Relaxed structures from a DFT study of the reaction Si-H + H2 → Si-H + H2 of one molecule with one Si-H bond in hydrogenated amorphous silicon, with 10% H (modelled as H12Si108)

They can include metastable forms, forms that only their symmetry keeps from distorting, and reference structures, such as a clean host or a free molecule. Many lattices were held, and may come from another functional. Learned potentials proposed many of the starting structures, and made any amorphous part.

A cell of the film with the gas or its products, at a minimum along the reaction's path (14 H and 108 Si atoms), relaxed in r2SCAN+rVV10:
122
Lattice="12.8895 0.1706 -0.2173 0.1676 13.565 -0.2378 -0.2162 -0.2357 13.3633" pbc="T T T"
H 11.941 3.477 -0.164
Si 12.376 2.056 -0.104
Si 4.036 8.964 0.117
Si 11.53 10.657 0.196
Si 4.809 13.233 0.18
Si 6.257 6.158 0.37
Si 8.522 5.294 0.559
H 11.103 7.133 0.62
Si 9.621 7.351 0.652
Si 0.906 11.077 0.685
H 11.285 13.409 1.061
Si 3.209 3.367 1.215
H 1.901 4.095 1.236
Si 7.244 9.921 1.192
Si 8.578 13.315 1.218
Si 6.576 12.129 1.323
Si 5.721 8.175 1.507
Si 7.158 1.817 1.727
Si 4.845 4.948 1.794
Si 2.77 10 1.826
Si 11.991 0.935 1.862
Si 3.196 13.38 1.896
Si 0.976 12.844 2.172
Si 8.226 3.78 2.333
Si 9.11 9.036 2.279
Si 10.906 10.535 2.52
H 10.978 6.592 2.944
Si 3.405 1.854 3.011
H 12.828 4.697 3.246
Si 9.686 12.574 3.168
Si 3.59 6.165 3.295
Si 3.901 11.638 3.265
Si 2.544 8.201 3.39
Si 6.467 4.74 3.521
Si 6.029 12.566 3.533
Si 5.632 1.421 3.596
Si 10.723 1.027 3.776
Si 4.946 8.158 3.759
Si 9.399 2.878 4.131
Si 10.548 6.748 4.367
Si 8.659 8.15 4.394
Si 12.442 10.37 4.391
Si 0.701 12.272 4.471
Si 6.692 6.871 4.622
Si 7.992 12.001 4.721
Si 0.458 4.625 4.865
Si 2.773 4.717 5.034
Si 2.758 2.311 5.226
Si 5.95 3.191 5.198
Si 1.123 8.406 5.249
Si 2.869 12.016 5.296
Si 10.133 4.693 5.361
Si 12.194 0.689 5.475
Si 12.544 6.828 5.553
Si 7.938 2.183 5.825
Si 8.654 10.039 5.854
Si 0.533 2.551 5.986
H 11.281 4.219 6.198
Si 10.971 10.689 6.199
Si 7.601 0.042 6.643
Si 3.4 0.483 6.68
Si 6.796 6.307 6.881
Si 3.36 10.413 6.925
Si 11.406 12.934 6.896
Si 2.798 8.109 7.037
Si 3.291 5.651 7.12
Si 5.342 4.497 7.155
Si 8.861 5.263 7.178
Si 5.484 -0.039 7.689
Si 8.384 3.131 7.87
Si 12.143 7.301 7.852
Si 12.156 9.648 7.918
Si 7.407 10.082 7.908
Si 9.448 13.341 8.046
Si 5.307 11.259 8.053
Si 1.325 10.696 8.208
Si 0.848 2.899 8.306
Si 1.951 0.849 8.646
Si 6.703 7.934 8.591
Si 0.383 12.781 8.567
Si 10.208 6.264 8.756
Si 6.333 3.346 8.955
Si 2.175 4.721 9.063
Si 9.783 1.885 9.194
Si 8.983 11.324 9.274
Si 2.618 7.991 9.442
Si 11.877 2.96 9.578
Si 5.54 1.212 9.682
Si 0.837 6.526 9.703
Si 8.324 6.948 9.932
Si 11.144 10.464 9.889
Si 4.902 7.629 10.094
Si 2.239 10.115 10.236
Si 4.378 11.021 10.219
Si 12.356 12.48 10.45
Si 7.279 4.873 10.476
Si 3.318 1.015 10.608
Si 10.931 4.94 10.587
H 12.52 2.142 10.66
Si 3.445 4.595 11.194
Si 6.992 0.516 11.433
Si 9.012 1.767 11.366
Si 5.413 5.787 11.445
Si 12.321 6.76 11.391
Si 8.111 11.859 11.368
Si 5.136 9.376 11.608
Si 3.442 12.607 11.57
Si 11.081 8.882 11.682
H 0.662 3.612 11.816
Si 9.011 4.086 11.847
Si 8.886 8.099 11.904
Si 1.348 11.54 11.903
Si 10.834 0.392 11.974
H 2.546 5.445 12.042
H 0.949 4.082 12.32
Si 7.323 9.805 12.255
Si 3.675 2.565 12.368
H 0.166 6.296 12.875
Si 9.868 12.315 12.897
H 2.878 7.658 13.016
Si 5.621 1.389 13.16
H 0.729 1.55 13.17

A cell of the film with the gas or its products, at a minimum along the reaction's path (14 H and 108 Si atoms), relaxed in r2SCAN+rVV10:
122
Lattice="12.8895 0.1706 -0.2173 0.1676 13.565 -0.2378 -0.2162 -0.2357 13.3633" pbc="T T T"
Si 12.432 2.026 -0.194
Si 4.049 8.907 0.071
Si 11.549 10.604 0.143
Si 4.827 13.173 0.128
Si 6.249 6.096 0.319
Si 8.512 5.233 0.505
H 11.085 7.037 0.534
Si 9.613 7.287 0.592
Si 0.924 11.028 0.636
H 11.313 13.419 0.986
Si 7.261 9.861 1.14
Si 3.213 3.308 1.159
H 1.903 4.031 1.175
Si 8.597 13.26 1.162
Si 6.596 12.071 1.272
Si 5.736 8.117 1.458
H 12.841 7.994 1.62
Si 7.172 1.759 1.673
Si 4.844 4.892 1.749
Si 12.032 0.928 1.796
Si 2.789 9.95 1.78
Si 3.216 13.325 1.845
H 0.402 7.233 1.933
Si 0.991 12.802 2.112
Si 9.129 8.976 2.223
Si 8.235 3.722 2.283
Si 10.921 10.482 2.466
H 10.978 6.521 2.885
Si 3.422 1.801 2.959
Si 9.71 12.526 3.111
H 12.848 4.645 3.191
Si 3.923 11.586 3.215
Si 3.601 6.116 3.252
Si 2.586 8.166 3.361
Si 5.65 1.365 3.544
Si 6.478 4.681 3.468
Si 6.051 12.511 3.482
Si 10.751 0.983 3.709
Si 4.977 8.089 3.715
Si 9.415 2.822 4.08
Si 10.564 6.688 4.311
Si 8.682 8.093 4.341
Si 12.459 10.317 4.337
Si 0.717 12.221 4.411
Si 6.722 6.809 4.573
Si 8.018 11.951 4.668
Si 0.474 4.57 4.813
Si 2.789 4.661 4.987
Si 5.972 3.132 5.149
Si 2.774 2.255 5.174
Si 1.138 8.352 5.202
Si 2.884 11.961 5.242
Si 10.148 4.638 5.313
Si 12.207 0.635 5.418
Si 12.557 6.773 5.498
Si 7.961 2.127 5.781
Si 8.672 9.983 5.8
Si 0.546 2.493 5.929
H 11.296 4.161 6.147
Si 10.987 10.636 6.146
Si 7.621 -0.015 6.597
Si 3.416 0.426 6.627
Si 6.812 6.244 6.83
Si 11.42 12.881 6.84
Si 3.373 10.356 6.873
Si 2.81 8.053 6.988
Si 5.357 4.434 7.102
Si 8.875 5.201 7.13
Si 3.309 5.593 7.071
Si 5.668 13.465 7.398
Si 8.413 3.069 7.829
Si 12.143 7.248 7.796
Si 12.169 9.594 7.866
Si 7.422 10.021 7.856
Si 5.321 11.2 8
Si 9.469 13.286 8.002
Si 0.859 2.84 8.248
Si 1.339 10.638 8.154
Si 6.709 7.872 8.539
Si 0.399 12.724 8.509
Si 1.967 0.791 8.591
Si 10.212 6.205 8.711
Si 6.352 3.281 8.902
Si 2.176 4.662 9
Si 9.818 1.828 9.159
Si 9.001 11.264 9.223
Si 2.621 7.932 9.392
Si 11.915 2.916 9.549
Si 5.556 1.15 9.629
Si 0.839 6.465 9.643
Si 11.161 10.405 9.842
Si 8.318 6.879 9.888
Si 4.903 7.565 10.041
Si 2.249 10.057 10.184
Si 4.391 10.954 10.165
Si 7.254 4.812 10.44
Si 12.372 12.425 10.394
Si 10.94 4.884 10.54
Si 3.334 0.944 10.553
H 12.594 2.137 10.638
Si 3.392 4.513 11.15
Si 9.026 1.712 11.323
Si 12.337 6.689 11.34
Si 8.13 11.802 11.317
Si 7.009 0.457 11.381
Si 5.369 5.72 11.403
Si 3.461 12.541 11.518
Si 11.096 8.818 11.635
Si 5.148 9.311 11.557
Si 9.008 4.032 11.796
Si 8.895 8.042 11.848
Si 10.86 0.347 11.92
Si 1.363 11.484 11.85
H 2.42 5.273 12.006
Si 7.335 9.749 12.201
Si 3.677 2.488 12.315
H 0.187 6.199 12.812
Si 9.892 12.266 12.841
H 2.891 7.597 12.975
Si 5.636 1.33 13.105
H 0.781 1.493 13.067
H 11.82 3.223 13.075

A cell of the film with the gas or its products, at a minimum along the reaction's path (14 H and 108 Si atoms), relaxed in r2SCAN+rVV10:
122
Lattice="13.0923 -0.1068 0.4186 -0.1023 13.1515 -0.1951 0.4196 -0.1973 13.6696" pbc="T T T"
H 6.929 0.423 0.436
Si 9.191 2.607 0.419
H 3.531 3.24 0.354
Si 2.093 5.933 0.365
Si 12.268 4.681 0.569
Si 4.524 8.466 0.634
Si 8.847 10.121 0.559
Si 4.961 10.769 0.642
H 1.335 2.796 0.962
Si 9.528 12.272 1.123
Si 5.906 5.029 1.338
Si 11.363 2.656 1.36
Si 3.622 4.323 1.383
H 0.883 2.992 1.53
Si 0.165 6.282 1.694
Si 3.118 11.738 1.706
Si 11.793 12.313 1.722
Si 6.852 10.558 1.832
Si 7.874 3.834 1.894
Si 12.938 10.167 1.943
Si 9.309 5.748 2.033
Si 7.828 7.505 1.984
Si 9.688 8.904 2.339
Si 11.907 8.159 2.603
Si 4.325 7.903 2.913
Si 8.084 12.135 2.91
Si 1.478 10.765 3.118
Si 3.332 0.621 3.153
Si 6.121 6.475 3.169
Si 2.87 3.018 3.344
Si 11.703 2.532 3.703
Si 5.856 9.473 3.711
Si 12.151 0.205 4.045
Si 0.781 5.961 3.97
Si 1.231 12.948 3.968
Si 7.806 2.911 4.081
Si 9.282 10.5 4.07
Si 0.627 3.594 4.234
Si 10.033 5.963 4.347
Si 7.372 0.636 4.499
Si 2.752 7.316 4.552
Si 5.055 0.111 4.819
Si 11.988 7.253 4.787
Si 9.934 3.679 4.863
Si 1.603 9.313 4.98
Si 7.727 9.144 5.166
Si 10.647 12.021 5.244
Si 4.927 10.991 5.265
Si 3.865 3.287 5.443
Si 6.369 6.084 5.457
Si 6.217 3.794 5.554
Si 8.515 7.067 5.871
Si 1.995 12.772 6.152
Si 8.797 0.02 6.285
Si 4.313 6.823 6.409
Si 2.886 10.635 6.368
Si 3.909 1.175 6.545
Si 12.669 8.721 6.512
Si 6.43 10.135 6.829
Si 12.923 3.32 6.939
Si 11.633 10.839 7.027
Si 10.56 3.502 7.097
Si 3.147 4.856 7.063
Si 8.98 1.878 7.699
Si 6.966 3.197 7.692
Si 7.918 11.649 7.687
Si 0.891 5.192 7.764
Si 13.218 12.418 7.871
Si 5.449 8.31 7.992
Si 9.225 7.867 8.11
Si 9.671 10.226 8.252
Si 13.068 1.532 8.433
Si 5.182 1.874 8.403
Si 13.018 7.223 8.386
Si 2.465 10.127 8.672
H 4.541 6.181 8.819
H 7.501 12.487 8.842
Si 3.631 3.511 8.935
Si 10.288 4.667 9.145
Si 7.247 7.217 9.239
H 5.32 12.011 9.336
Si 1.053 11.821 9.445
H 5.505 0.919 9.492
Si 1.656 2.398 9.461
Si 6.811 4.891 9.48
Si 10.919 6.874 9.464
Si 1.353 8.227 9.604
Si 4.306 9.252 9.756
Si 9.207 1.542 9.979
Si 0.754 4.458 10.133
Si 4.509 5.374 10.097
Si 11.546 1.518 10.202
H 3.688 0.257 10.444
H 7.104 10.77 10.43
Si 5.633 11.013 10.395
Si 8.578 3.823 10.548
Si 10.012 10.73 10.507
Si 2.23 0.503 10.651
Si 11.63 3.714 10.823
Si 3.329 7.394 10.815
Si 12.293 11.006 11.088
Si 9.3 12.891 11.297
Si 7.337 7.857 11.596
H 6.274 8.902 11.758
Si 13.065 8.919 11.834
Si 11.12 7.514 11.886
Si 11.726 -0.006 12.027
Si 9.343 9.034 12.045
Si 9.917 4.029 12.434
Si 1.467 4.435 12.389
Si 4.846 11.77 12.42
H 2.081 3.073 12.46
H 5.246 0.062 12.865
Si 1.927 0.473 12.93
Si 3.047 7.779 13.104
Si 1.415 9.485 13.224
Si 2.627 11.506 13.176
Si 8.765 0.297 13.626
H 2.961 1.289 13.632
Si 10.866 5.786 13.587
Si 6.82 6.882 13.768
Si 12.815 0.613 13.998

A cell of the film with the gas or its products, at a minimum along the reaction's path (14 H and 108 Si atoms), relaxed in r2SCAN+rVV10:
122
Lattice="13.0923 -0.1068 0.4186 -0.1023 13.1515 -0.1951 0.4196 -0.1973 13.6696" pbc="T T T"
H 2.447 1.535 0.081
Si 6.323 7.071 0.137
Si 12.329 0.813 0.39
H 3.44 3.26 0.358
Si 2.016 5.956 0.398
H 6.854 0.445 0.479
Si 9.131 2.612 0.465
Si 12.229 4.663 0.63
Si 8.77 10.12 0.603
Si 4.453 8.463 0.677
Si 4.886 10.763 0.689
Si 9.45 12.273 1.163
Si 11.306 2.655 1.417
Si 3.522 4.325 1.404
Si 5.823 5.024 1.386
Si 0.099 6.292 1.742
Si 3.041 11.729 1.751
Si 11.713 12.309 1.77
Si 7.799 3.832 1.935
Si 6.777 10.559 1.879
Si 7.753 7.499 2.021
Si 12.861 10.164 1.987
Si 9.238 5.745 2.076
Si 9.611 8.904 2.383
Si 11.828 8.158 2.647
Si 4.251 7.902 2.956
Si 8.012 12.136 2.955
Si 3.252 0.611 3.192
Si 6.046 6.474 3.213
Si 1.4 10.76 3.164
Si 2.757 3.002 3.341
Si 11.621 2.53 3.752
Si 5.78 9.475 3.757
Si 0.71 5.964 4.015
Si 1.15 12.944 4.012
Si 12.071 0.203 4.093
Si 7.727 2.912 4.122
Si 9.207 10.499 4.117
Si 0.539 3.596 4.258
Si 9.957 5.964 4.393
Si 7.297 0.637 4.542
Si 2.679 7.318 4.597
Si 11.913 7.253 4.832
Si 4.98 0.114 4.858
Si 9.853 3.681 4.909
Si 1.53 9.314 5.029
Si 7.65 9.145 5.21
Si 4.851 10.995 5.311
Si 10.572 12.019 5.296
Si 3.765 3.296 5.453
Si 6.294 6.084 5.5
Si 6.128 3.793 5.583
Si 8.44 7.069 5.917
Si 1.916 12.777 6.196
Si 8.721 0.022 6.332
Si 2.811 10.642 6.416
Si 4.24 6.824 6.45
Si 3.823 1.188 6.569
Si 12.594 8.724 6.558
Si 6.356 10.14 6.873
Si 12.854 3.32 6.978
Si 10.488 3.502 7.139
Si 3.067 4.857 7.095
Si 11.563 10.844 7.082
Si 8.903 1.882 7.742
Si 6.885 3.201 7.723
Si 7.844 11.651 7.735
Si 0.817 5.197 7.806
Si 13.151 12.424 7.931
Si 5.375 8.313 8.031
Si 9.153 7.872 8.156
Si 9.599 10.23 8.303
Si 5.098 1.881 8.429
Si 12.948 7.228 8.43
Si 12.996 1.538 8.482
Si 2.394 10.142 8.723
H 4.463 6.18 8.856
H 7.424 12.489 8.889
Si 3.55 3.515 8.97
Si 10.222 4.673 9.182
Si 7.173 7.221 9.278
H 5.243 12.018 9.387
H 5.416 0.912 9.508
Si 1.578 2.409 9.514
Si 6.739 4.896 9.514
Si 10.849 6.878 9.509
Si 0.991 11.84 9.513
Si 1.28 8.239 9.646
Si 4.235 9.255 9.796
Si 9.133 1.549 10.023
Si 4.435 5.374 10.135
Si 11.473 1.526 10.25
Si 0.682 4.472 10.181
Si 5.557 11.016 10.442
H 3.617 0.285 10.52
H 7.028 10.776 10.48
Si 8.511 3.834 10.586
Si 9.941 10.734 10.558
Si 2.159 0.531 10.73
Si 11.558 3.723 10.866
Si 3.256 7.397 10.853
Si 12.221 11.016 11.141
Si 9.231 12.899 11.347
Si 7.264 7.855 11.638
H 6.203 8.902 11.802
H 6.201 2.394 11.943
Si 11.054 7.51 11.936
Si 12.992 8.925 11.877
Si 11.659 0.007 12.081
Si 9.273 9.029 12.092
Si 1.413 4.434 12.433
H 5.764 2.528 12.537
H 2.058 3.087 12.502
Si 9.848 4.033 12.478
Si 4.767 11.762 12.47
H 5.176 0.048 12.931
Si 1.865 0.512 13.017
Si 2.978 7.797 13.139
Si 2.546 11.525 13.225
Si 1.341 9.5 13.264
Si 10.816 5.775 13.639
Si 8.692 0.308 13.673

A cell of the film with the gas or its products, at a minimum along the reaction's path (14 H and 108 Si atoms), relaxed in r2SCAN+rVV10:
122
Lattice="12.8895 0.1706 -0.2173 0.1676 13.565 -0.2378 -0.2162 -0.2357 13.3633" pbc="T T T"
Si 11.902 2.401 0.037
Si 4.002 8.998 0.07
Si 4.793 13.252 0.132
Si 11.501 10.712 0.154
H 10.833 3.406 0.312
Si 6.207 6.188 0.317
Si 8.467 5.324 0.5
H 11.065 7.142 0.571
Si 9.585 7.373 0.602
Si 0.881 11.12 0.645
H 11.318 13.488 1.017
Si 7.216 9.946 1.148
Si 3.185 3.39 1.166
H 1.885 4.126 1.195
Si 8.555 13.352 1.183
Si 6.559 12.156 1.283
Si 5.685 8.205 1.459
Si 7.128 1.848 1.679
Si 4.815 4.973 1.751
Si 2.74 10.028 1.787
Si 12.013 1.006 1.855
Si 3.206 13.387 1.872
Si 0.981 12.892 2.123
Si 9.084 9.061 2.23
Si 8.198 3.811 2.281
Si 10.875 10.568 2.475
H 10.953 6.627 2.901
Si 3.384 1.878 2.964
Si 9.66 12.603 3.131
H 12.782 4.738 3.213
Si 3.551 6.187 3.246
Si 3.893 11.643 3.238
Si 2.507 8.224 3.344
Si 6.442 4.77 3.473
Si 6.011 12.589 3.494
Si 5.609 1.447 3.553
Si 10.701 1.045 3.743
Si 4.908 8.175 3.712
Si 9.377 2.903 4.077
Si 10.516 6.778 4.322
Si 8.63 8.181 4.349
Si 12.413 10.405 4.346
Si 0.671 12.309 4.419
Si 6.663 6.901 4.576
Si 7.97 12.029 4.683
Si 0.419 4.659 4.831
Si 2.736 4.743 4.987
Si 5.925 3.223 5.148
Si 2.722 2.338 5.175
Si 1.086 8.436 5.205
Si 10.099 4.722 5.312
Si 2.837 12.044 5.25
Si 12.162 0.713 5.446
Si 12.504 6.864 5.522
Si 7.913 2.216 5.773
Si 8.63 10.066 5.814
Si 0.496 2.577 5.937
H 11.245 4.249 6.151
Si 10.945 10.721 6.161
Si 7.575 0.076 6.598
Si 3.366 0.511 6.63
Si 6.764 6.336 6.834
Si 3.321 10.443 6.883
Si 11.379 12.961 6.867
Si 2.763 8.137 6.987
Si 5.309 4.524 7.1
Si 8.83 5.295 7.131
Si 3.26 5.68 7.069
Si 5.452 -0.013 7.633
Si 8.361 3.161 7.82
Si 12.094 7.344 7.822
Si 12.122 9.694 7.893
Si 7.38 10.111 7.867
Si 5.278 11.286 7.998
Si 9.418 13.378 8.005
Si 1.29 10.735 8.171
Si 0.813 2.926 8.255
Si 6.666 7.963 8.545
Si 0.349 12.821 8.545
Si 1.92 0.878 8.595
Si 10.167 6.284 8.725
Si 6.3 3.369 8.897
Si 2.13 4.749 9.002
Si 9.77 1.925 9.143
Si 8.954 11.363 9.237
Si 2.577 8.009 9.388
Si 5.5 1.236 9.624
Si 11.872 2.994 9.561
Si 0.794 6.55 9.657
Si 8.273 6.97 9.895
Si 11.121 10.531 9.87
Si 4.858 7.653 10.043
Si 2.214 10.13 10.186
Si 4.355 11.034 10.162
Si 7.196 4.907 10.431
Si 12.341 12.56 10.452
Si 3.288 1.024 10.556
H 12.539 2.191 10.636
Si 10.893 4.964 10.56
Si 3.346 4.6 11.151
Si 8.942 1.8 11.286
Si 8.085 11.896 11.332
Si 6.944 0.535 11.372
Si 5.318 5.81 11.406
Si 12.29 6.782 11.356
Si 3.431 12.613 11.519
Si 11.053 8.922 11.645
Si 5.111 9.397 11.559
Si 8.934 4.113 11.785
Si 8.859 8.131 11.857
Si 1.337 11.544 11.854
Si 10.796 0.507 11.967
H 2.37 5.348 12.013
Si 7.296 9.836 12.211
Si 3.645 2.578 12.313
H 0.138 6.304 12.835
Si 9.845 12.385 12.854
H 2.848 7.688 12.967
H 1.036 0.409 13.09
H 1.398 1.069 13.063
Si 5.595 1.414 13.11
H 0.006 2.757 13.227
